Relaxed structures from a DFT study of Cl on O's site in amorphous InGaZnO4

They can include metastable forms and reference structures, such as a clean host or a free molecule. Learned potentials proposed many of the starting structures, and made any amorphous part.

A periodic cell (ClGa24In24O95Zn24, charge +1), relaxed in r2SCAN:
168
Lattice="12.9318 0 0 0 12.9318 0 0 0 12.9318" pbc="T T T"
O 10.583 7.824 0.007
O 11.099 1.63 0.137
O 4.663 8.56 0.095
In 7.689 3.424 0.195
Zn 2.781 8.913 0.18
Zn 11.221 6.052 0.303
In 6.408 7.156 0.329
O 0.235 6.267 0.424
O 7.895 1.327 0.549
O 1.648 11.912 0.474
O 2.496 1.633 0.585
O 7.761 5.511 0.63
Ga 3.372 5.482 0.722
O 4.919 0.803 0.82
Ga 1.404 3.068 0.895
O 1.079 9.109 0.915
Ga 0.295 10.814 1.038
In 5.595 10.151 1.193
O 5.02 5.84 1.35
Ga 8.705 11.548 1.533
In 11.022 3.248 1.551
Zn 10.729 8.864 1.595
Zn 2.911 12.84 1.603
Ga 0.657 7.519 1.725
O 2.355 4.361 1.813
O 6.845 8.6 1.875
O 6.884 11.766 1.939
O 0.044 2.737 2.031
O 8.937 3.318 2.007
O 10.818 5.369 2.116
O 9.563 10.116 2.339
O 4.089 11.321 2.272
In 8.751 5.421 2.41
O 9.671 12.827 2.469
O 2.013 6.755 2.676
O 12.565 11.001 2.745
In 8.431 1.446 2.798
O 12.158 8.081 2.805
In 5.373 0.107 2.922
O 6.452 1.885 3.157
Zn 5.391 5.58 3.161
O 3.203 0.808 3.297
Ga 1.573 5.047 3.42
In 8.018 9.085 3.51
O 2.337 9.206 3.533
Zn 10.912 11.723 3.49
O 9.192 7.239 3.557
Ga 0.059 2.476 3.893
Zn 3.423 2.61 3.942
O 11.147 2.611 3.87
O 7.197 5.118 3.926
In 11.239 6.464 3.907
Zn 0.408 9.654 3.859
Ga 3.62 10.491 3.895
O 1.675 3.332 4.233
O 12.807 5.142 4.189
O 5.337 9.88 4.179
O 4.661 4.006 4.292
O 4.559 6.897 4.269
Ga 2.801 7.615 4.349
O 0.351 0.803 4.625
Ga 2.1 0.283 4.795
In 6.565 3.205 4.763
O 9.757 5.074 4.838
O 8.253 10.568 4.895
O 8.524 2.226 5.008
Ga 8.21 6.311 5.035
O 5.47 12.639 4.984
O 2.143 5.971 5.093
O 7.134 7.859 5.113
O 2.621 11.501 5.065
Ga 10.082 3.266 5.177
Ga 5.327 8.38 5.271
O 10.753 11.985 5.37
Zn 6.506 11.102 5.526
Zn 3.941 5.333 5.618
O 0.398 9.442 5.743
O 3.085 1.516 5.806
Ga 0.521 5.459 6.009
O 11.798 6.771 6.003
O 3.565 8.449 5.971
Zn 12.179 12.899 6.198
Ga 9.384 11.16 6.369
Zn 1.624 10.754 6.599
In 4.827 0.676 6.668
Zn 8.035 1.313 6.713
O 6.222 2.382 6.691
O 0.349 3.761 6.734
O 8.618 6.502 6.824
Ga 12.858 8.113 6.845
O 7.772 12.277 6.808
Cl 5.892 5.737 6.937
O 5.946 9.427 6.896
O 10.349 3.479 6.975
O 0.982 12.593 7.037
O 9.559 9.396 7.076
In 2.113 2.683 7.193
O 3.258 4.422 7.218
In 10.359 5.601 7.164
In 7.791 8.407 7.25
O 0.959 6.607 7.491
In 4.138 9.029 7.968
O 11.683 1.039 8.079
O 10.175 11.636 8.112
In 5.085 3.677 8.17
O 2.37 10.052 8.192
O 3.997 1.857 8.348
In 12.005 3.192 8.336
O 5.133 12.394 8.329
Zn 2.583 5.822 8.523
O 12.339 8.671 8.496
O 8.48 1.181 8.69
Zn 10.659 9.784 8.678
O 11.452 5.274 8.843
In 7.142 12.299 8.844
Ga 10.173 0.332 8.93
In 0.538 0.145 8.989
O 1.138 2.33 9.029
O 3.489 7.369 9.054
Zn 12.705 6.649 9.238
O 7.369 7.736 9.168
Ga 4.394 0.624 9.744
O 6.541 4.063 9.676
In 1.133 9.523 9.741
O 3.869 4.438 9.776
Zn 7.316 5.943 9.912
O 5.127 9.386 9.945
O 7.762 10.691 9.892
O 0.008 11.257 9.894
Zn 7.442 2.318 10.057
O 11.181 2.925 10.235
O 1.244 5.422 10.202
Ga 6.916 9.123 10.321
O 3.079 12.297 10.297
O 6.248 0.698 10.483
In 2.176 3.491 10.589
O 9.135 5.823 10.626
O 10.21 9.311 10.555
O 10.203 12.786 10.738
Ga 10.008 4.237 10.95
O 0.186 7.86 10.878
In 4.144 7.715 10.961
Zn 4.097 10.764 10.972
O 0.118 0.72 11.112
O 3.521 1.77 11.099
Ga 5.122 4.466 11.149
Zn 9.267 10.913 11.117
O 2.669 9.4 11.204
O 5.689 6.23 11.334
O 8.719 2.922 11.371
Zn 9.264 7.653 11.375
Zn 11.907 11.997 11.38
Ga 12.114 2.307 11.701
Ga 1.076 6.458 11.728
Zn 11.736 8.955 11.741
In 2.032 0.304 11.841
O 7.53 8.397 11.9
O 0.718 3.276 12.125
Zn 9.477 0.892 12.325
O 5.839 3.138 12.254
O 5.427 11.195 12.303
O 3.51 4.081 12.399
O 2.755 6.784 12.448
O 10.936 4.323 12.544
In 6.538 12.891 12.595
O 8.582 11.826 12.66
Ga 4.235 2.27 12.812
O 11.853 10.648 12.756

A periodic cell (ClGa24In24O95Zn24, charge +1), relaxed in HSE06:
168
Lattice="12.9318 0 0 0 12.9318 0 0 0 12.9318" pbc="T T T"
O 10.584 7.829 0.009
O 11.096 1.643 0.122
O 4.672 8.566 0.087
In 7.683 3.426 0.189
Zn 2.781 8.908 0.157
Zn 11.237 6.061 0.322
In 6.401 7.159 0.335
O 0.24 6.312 0.409
O 7.879 1.335 0.547
O 1.653 11.936 0.477
O 2.495 1.643 0.577
Ga 3.371 5.482 0.711
O 7.737 5.502 0.657
O 4.911 0.81 0.829
Ga 1.4 3.071 0.885
O 1.104 9.127 0.947
Ga 0.311 10.826 1.038
In 5.591 10.154 1.193
O 5.005 5.857 1.353
In 11.021 3.253 1.535
Ga 8.685 11.546 1.543
Zn 10.721 8.858 1.61
Zn 2.943 12.852 1.592
Ga 0.66 7.535 1.731
O 2.323 4.388 1.792
O 6.835 8.613 1.873
O 6.87 11.767 1.946
O 0.033 2.726 2.007
O 8.944 3.311 1.991
O 10.813 5.364 2.124
O 9.535 10.108 2.329
O 4.097 11.314 2.288
In 8.755 5.405 2.411
O 9.647 12.829 2.47
O 1.995 6.761 2.693
O 12.557 10.995 2.736
In 8.426 1.456 2.786
O 12.149 8.072 2.803
In 5.376 0.094 2.943
O 6.463 1.856 3.186
Zn 5.395 5.565 3.156
O 3.214 0.803 3.308
Ga 1.559 5.05 3.415
O 9.186 7.23 3.545
In 8.013 9.07 3.508
Zn 10.908 11.735 3.48
O 2.339 9.196 3.572
Ga 0.056 2.445 3.861
O 11.153 2.616 3.861
O 7.207 5.1 3.918
In 11.236 6.46 3.906
Zn 0.412 9.66 3.864
Ga 3.614 10.489 3.906
Zn 3.408 2.61 3.957
O 1.654 3.323 4.197
O 12.808 5.162 4.2
O 5.317 9.872 4.209
O 4.672 3.987 4.287
O 4.565 6.884 4.267
Ga 2.81 7.595 4.356
O 0.356 0.788 4.611
Ga 2.104 0.281 4.792
In 6.57 3.199 4.766
O 9.759 5.075 4.822
O 8.24 10.543 4.895
O 8.529 2.236 5.008
Ga 8.21 6.304 5.021
O 5.456 12.632 5
O 2.154 5.947 5.086
O 7.131 7.845 5.105
O 2.614 11.502 5.071
Ga 10.086 3.272 5.163
Ga 5.326 8.363 5.277
O 10.737 11.978 5.362
Zn 6.498 11.09 5.527
Zn 3.956 5.323 5.613
O 3.063 1.514 5.827
O 0.376 9.46 5.751
Ga 0.531 5.463 6.008
O 11.795 6.782 5.995
O 3.576 8.389 5.992
Zn 12.17 12.879 6.189
Ga 9.375 11.151 6.365
Zn 1.617 10.757 6.614
In 4.818 0.688 6.667
Zn 8.021 1.298 6.702
O 6.216 2.368 6.679
O 0.377 3.778 6.759
O 8.636 6.506 6.802
Ga 12.852 8.121 6.839
O 7.775 12.263 6.814
Cl 5.949 5.662 6.9
O 5.941 9.389 6.907
O 10.377 3.502 6.951
In 10.369 5.611 7.142
O 9.527 9.402 7.091
O 0.951 12.584 7.054
In 2.126 2.7 7.215
O 3.277 4.426 7.224
In 7.785 8.387 7.239
O 0.963 6.624 7.475
In 4.14 8.994 7.97
O 11.663 1.064 8.099
O 10.195 11.638 8.098
In 5.084 3.677 8.177
O 2.378 10.013 8.185
In 12 3.214 8.331
O 5.144 12.425 8.325
O 4.005 1.865 8.35
Zn 2.58 5.829 8.526
O 12.343 8.681 8.49
O 8.471 1.162 8.692
Zn 10.649 9.777 8.676
O 11.46 5.294 8.809
In 7.134 12.299 8.841
Ga 10.163 0.32 8.929
In 0.502 0.177 8.982
O 1.141 2.336 9.029
O 3.553 7.333 9.056
Zn 12.712 6.662 9.224
O 7.373 7.732 9.156
O 6.529 4.055 9.677
In 1.137 9.544 9.738
Ga 4.402 0.634 9.751
O 3.864 4.418 9.783
Zn 7.318 5.944 9.928
O 5.134 9.375 9.944
O 7.741 10.702 9.9
O 0.05 11.284 9.894
Zn 7.443 2.314 10.062
O 11.195 2.965 10.237
O 1.252 5.436 10.205
Ga 6.922 9.114 10.308
O 3.121 12.302 10.333
O 6.245 0.697 10.496
In 2.172 3.498 10.595
O 9.14 5.823 10.633
O 10.201 9.322 10.56
O 10.209 12.777 10.735
O 0.196 7.883 10.865
Ga 10.004 4.242 10.971
In 4.16 7.714 10.962
Zn 4.119 10.753 10.978
O 0.131 0.733 11.109
O 3.51 1.779 11.099
Ga 5.118 4.462 11.147
Zn 9.249 10.925 11.117
O 2.677 9.388 11.186
O 5.684 6.221 11.341
O 8.711 2.937 11.375
Zn 9.264 7.658 11.386
Zn 11.923 12.002 11.37
Ga 12.117 2.312 11.69
Ga 1.085 6.487 11.716
Zn 11.728 8.96 11.741
In 2.035 0.308 11.835
O 7.516 8.378 11.887
O 0.717 3.279 12.118
Zn 9.48 0.867 12.349
O 5.83 3.149 12.268
O 5.432 11.204 12.326
O 3.507 4.081 12.399
O 2.762 6.789 12.441
O 10.932 4.335 12.557
In 6.525 12.899 12.609
O 11.887 10.655 12.744
O 8.579 11.84 12.673
Ga 4.23 2.271 12.805

A periodic cell (ClGa24In24O95Zn24, charge -1), relaxed in r2SCAN:
168
Lattice="12.9318 0 0 0 12.9318 0 0 0 12.9318" pbc="T T T"
O 10.525 7.804 0.017
O 11.103 1.628 0.13
O 4.622 8.617 0.148
In 7.734 3.483 0.165
In 6.385 7.166 0.315
Zn 2.762 8.996 0.254
Zn 11.184 6.056 0.364
O 0.199 6.263 0.438
O 7.903 1.381 0.541
O 7.817 5.571 0.531
O 1.636 11.89 0.515
O 2.524 1.6 0.615
Ga 3.333 5.475 0.686
O 5.001 0.918 0.851
Ga 1.419 3.035 0.903
O 1.038 9.113 0.93
Ga 0.237 10.811 1.059
In 5.604 10.179 1.211
O 4.965 5.864 1.312
In 11.022 3.253 1.552
Ga 8.694 11.578 1.579
Ga 0.62 7.521 1.735
Zn 2.808 12.822 1.706
O 2.284 4.395 1.807
Zn 10.466 8.616 1.764
O 6.845 8.612 1.875
O 6.864 11.816 1.932
O 0.042 2.651 2.011
O 8.943 3.363 1.995
O 10.876 5.336 2.195
O 4.106 11.351 2.319
In 8.767 5.535 2.38
O 9.559 10.18 2.407
O 9.645 12.868 2.513
O 1.975 6.774 2.715
In 8.41 1.512 2.826
O 12.598 11.049 2.784
In 5.354 0.155 2.944
O 12.188 8.099 2.856
Zn 5.332 5.537 3.104
O 9.422 7.457 3.092
O 6.444 1.884 3.326
O 3.154 0.81 3.351
Ga 1.533 5.073 3.43
O 2.397 9.207 3.52
Zn 10.85 11.62 3.477
O 7.154 5.195 3.617
In 8.007 8.953 3.556
Zn 0.432 9.626 3.827
Ga 0.041 2.412 3.869
O 11.164 2.733 3.863
Ga 3.693 10.468 3.941
Zn 3.372 2.616 4.001
In 11.17 6.536 3.984
O 1.599 3.351 4.219
O 5.408 9.78 4.168
O 4.618 3.997 4.295
O 4.601 6.871 4.304
O 12.812 5.306 4.357
Ga 2.833 7.608 4.352
O 0.326 0.768 4.634
Ga 2.071 0.244 4.872
In 6.602 3.3 4.889
O 9.572 5.174 4.914
O 8.612 2.146 5.012
O 8.236 10.355 5.021
O 5.417 12.514 4.991
O 2.256 5.911 5.085
O 2.646 11.47 5.083
Ga 10.047 3.332 5.16
O 7.234 7.574 5.221
Ga 5.392 8.305 5.309
O 10.747 11.896 5.377
Ga 7.712 5.699 5.453
Zn 4.04 5.316 5.645
Zn 6.514 11.037 5.557
O 0.423 9.408 5.724
O 3.092 1.491 5.836
O 3.577 8.495 5.945
Ga 0.724 5.316 6.043
O 11.397 7.056 6.029
Zn 12.156 12.855 6.201
Ga 9.408 11.075 6.412
Zn 1.634 10.695 6.586
In 4.84 0.607 6.673
Zn 8.079 1.257 6.684
O 6.23 2.245 6.793
O 0.448 3.656 6.772
Ga 12.726 8.097 6.779
O 7.798 12.216 6.813
O 10.434 3.514 6.932
O 5.978 9.368 6.886
O 1.001 12.582 6.994
O 9.617 9.324 7.147
O 3.274 4.402 7.238
In 10.34 5.633 7.157
In 7.852 8.328 7.206
In 2.183 2.604 7.304
O 8.359 6.137 7.275
O 0.854 6.578 7.384
Cl 5.377 6.324 7.492
In 4.113 8.994 7.96
O 11.719 1.003 8.088
In 5.131 3.652 8.124
O 10.2 11.594 8.134
O 2.451 10.18 8.208
In 12.03 3.173 8.331
O 3.999 1.843 8.376
O 5.148 12.368 8.368
O 12.393 8.646 8.49
Zn 2.635 5.815 8.601
O 8.526 1.157 8.676
Zn 10.709 9.75 8.743
O 11.499 5.251 8.805
Ga 10.206 0.297 8.938
In 7.167 12.307 8.852
In 0.603 0.081 8.983
O 1.163 2.278 9.104
Zn 12.705 6.653 9.219
O 3.007 7.581 9.185
O 7.55 7.819 9.197
Zn 7.698 5.866 9.282
O 6.625 4.128 9.559
In 1.217 9.427 9.698
Ga 4.419 0.624 9.768
O 3.918 4.441 9.771
O 0.045 11.184 9.828
O 5.111 9.317 9.926
Zn 7.479 2.331 10.019
O 7.708 10.735 9.988
O 11.231 2.911 10.242
O 1.251 5.387 10.213
Ga 6.914 9.111 10.332
O 3.083 12.309 10.297
O 6.274 0.736 10.48
O 9.224 5.81 10.512
In 2.219 3.48 10.634
O 10.207 9.306 10.592
O 10.226 12.765 10.744
Ga 10.056 4.231 10.942
O 0.155 7.844 10.889
Ga 5.264 4.573 11.047
In 4.035 7.758 11.006
Zn 4.118 10.771 10.958
O 0.153 0.647 11.118
O 3.557 1.757 11.126
Zn 9.256 10.889 11.171
O 8.737 2.937 11.33
O 2.652 9.489 11.277
Zn 11.94 11.926 11.307
O 5.539 6.34 11.381
Zn 9.204 7.605 11.362
Ga 12.148 2.222 11.686
Ga 1.031 6.446 11.733
Zn 11.711 8.93 11.815
In 2.069 0.279 11.882
O 7.521 8.443 11.934
O 0.717 3.223 12.134
O 5.866 3.241 12.19
O 5.404 11.249 12.316
Zn 9.491 0.863 12.352
O 3.451 4.044 12.422
O 2.687 6.806 12.474
O 10.895 4.346 12.571
In 6.552 12.923 12.618
O 11.856 10.666 12.729
O 8.594 11.856 12.695
Ga 4.277 2.322 12.804

A periodic cell (ClGa24In24O95Zn24, charge -1), relaxed in HSE06:
168
Lattice="12.9318 0 0 0 12.9318 0 0 0 12.9318" pbc="T T T"
O 10.535 7.799 0.012
O 11.088 1.642 0.122
O 4.633 8.624 0.141
In 7.711 3.476 0.176
Zn 2.763 8.984 0.226
In 6.378 7.165 0.32
Zn 11.218 6.058 0.377
O 0.219 6.304 0.411
O 7.873 1.385 0.544
O 7.805 5.561 0.523
O 1.655 11.889 0.507
O 2.495 1.587 0.602
Ga 3.329 5.464 0.687
O 4.981 0.931 0.866
Ga 1.439 3.063 0.877
O 1.067 9.122 0.96
Ga 0.259 10.815 1.054
In 5.596 10.179 1.227
O 4.952 5.872 1.308
In 11.023 3.257 1.547
Ga 8.665 11.583 1.594
Ga 0.624 7.531 1.739
Zn 2.853 12.836 1.681
O 2.258 4.423 1.831
Zn 10.464 8.624 1.758
O 6.837 8.621 1.877
O 6.845 11.821 1.947
O 0.045 2.664 1.978
O 8.948 3.355 1.981
O 10.878 5.337 2.2
O 4.114 11.35 2.341
In 8.778 5.538 2.351
O 9.539 10.183 2.395
O 9.619 12.878 2.509
In 8.414 1.53 2.843
O 1.94 6.784 2.756
O 12.179 8.097 2.842
O 12.588 11.047 2.765
In 5.362 0.157 2.972
Zn 5.343 5.531 3.098
O 9.422 7.457 3.073
O 3.175 0.818 3.352
O 6.463 1.868 3.369
Ga 1.511 5.075 3.454
Zn 10.836 11.618 3.454
O 7.175 5.241 3.566
In 8.009 8.929 3.555
O 2.392 9.202 3.567
Ga 0.041 2.38 3.824
O 11.173 2.731 3.844
Zn 0.425 9.632 3.825
Zn 3.35 2.633 4.011
In 11.166 6.546 3.977
Ga 3.681 10.469 3.954
O 1.567 3.341 4.217
O 5.383 9.771 4.196
O 4.628 3.983 4.293
O 4.6 6.865 4.293
O 12.807 5.339 4.397
Ga 2.837 7.591 4.366
O 0.339 0.749 4.607
Ga 2.086 0.249 4.848
In 6.613 3.315 4.913
O 9.586 5.171 4.898
O 8.646 2.124 5.014
O 8.222 10.337 5.005
O 5.416 12.512 5.008
Ga 10.058 3.333 5.143
O 2.272 5.881 5.095
O 2.653 11.484 5.1
O 7.23 7.559 5.219
Ga 5.387 8.283 5.312
Ga 7.712 5.668 5.43
O 10.72 11.891 5.357
Zn 4.061 5.306 5.642
Zn 6.502 11.013 5.555
O 0.375 9.468 5.725
O 3.073 1.482 5.856
O 11.334 7.133 5.999
O 3.585 8.434 5.969
Ga 0.74 5.337 6.065
Zn 12.153 12.817 6.166
Ga 9.393 11.07 6.402
Zn 1.621 10.712 6.602
In 4.824 0.6 6.676
Zn 8.064 1.23 6.665
O 6.219 2.217 6.796
O 0.488 3.695 6.83
Ga 12.679 8.144 6.76
O 7.795 12.194 6.819
O 10.472 3.54 6.901
O 5.968 9.333 6.895
O 0.954 12.578 7.017
In 10.364 5.651 7.106
In 7.842 8.304 7.187
O 9.569 9.341 7.16
In 2.192 2.607 7.323
O 3.312 4.377 7.256
O 8.39 6.137 7.257
O 0.814 6.649 7.339
Cl 5.422 6.261 7.473
In 4.114 8.959 7.963
O 11.684 1.046 8.118
In 5.147 3.614 8.123
O 10.225 11.603 8.111
O 2.451 10.132 8.199
In 12.019 3.21 8.333
O 4.003 1.831 8.384
O 5.155 12.382 8.365
O 12.385 8.695 8.479
O 8.507 1.128 8.676
O 11.519 5.288 8.748
Zn 2.741 5.756 8.664
Zn 10.679 9.75 8.741
In 7.155 12.292 8.848
Ga 10.191 0.286 8.941
In 0.533 0.131 8.977
O 1.171 2.273 9.109
Zn 7.755 5.864 9.235
Zn 12.751 6.669 9.171
O 3.093 7.528 9.179
O 7.542 7.814 9.172
O 6.642 4.107 9.542
In 1.202 9.471 9.696
Ga 4.423 0.62 9.781
O 3.945 4.395 9.803
O 0.084 11.232 9.85
O 5.122 9.309 9.93
Zn 7.496 2.299 10.024
O 7.693 10.735 9.988
O 11.231 2.96 10.249
O 1.289 5.387 10.205
Ga 6.923 9.095 10.318
O 3.133 12.298 10.348
O 6.268 0.73 10.498
O 9.237 5.808 10.508
O 10.194 9.316 10.598
In 2.217 3.469 10.655
O 10.218 12.756 10.745
O 0.176 7.855 10.856
Ga 10.035 4.232 10.975
Ga 5.348 4.578 10.997
In 4.058 7.756 11.007
Zn 4.143 10.749 10.979
O 0.147 0.669 11.125
O 3.542 1.756 11.126
Zn 9.232 10.897 11.177
O 8.712 2.955 11.345
O 2.657 9.462 11.251
Zn 11.941 11.941 11.317
O 5.54 6.333 11.389
Zn 9.205 7.599 11.377
Ga 12.136 2.24 11.686
Ga 1.056 6.467 11.708
Zn 11.707 8.924 11.798
In 2.056 0.271 11.872
O 7.512 8.421 11.921
O 0.696 3.239 12.126
O 5.829 3.28 12.217
Zn 9.484 0.835 12.394
O 5.41 11.251 12.353
O 3.349 3.992 12.488
O 2.705 6.799 12.467
O 10.884 4.354 12.591
In 6.528 12.93 12.642
O 11.892 10.657 12.714
O 8.582 11.866 12.712
Ga 4.253 2.322 12.8
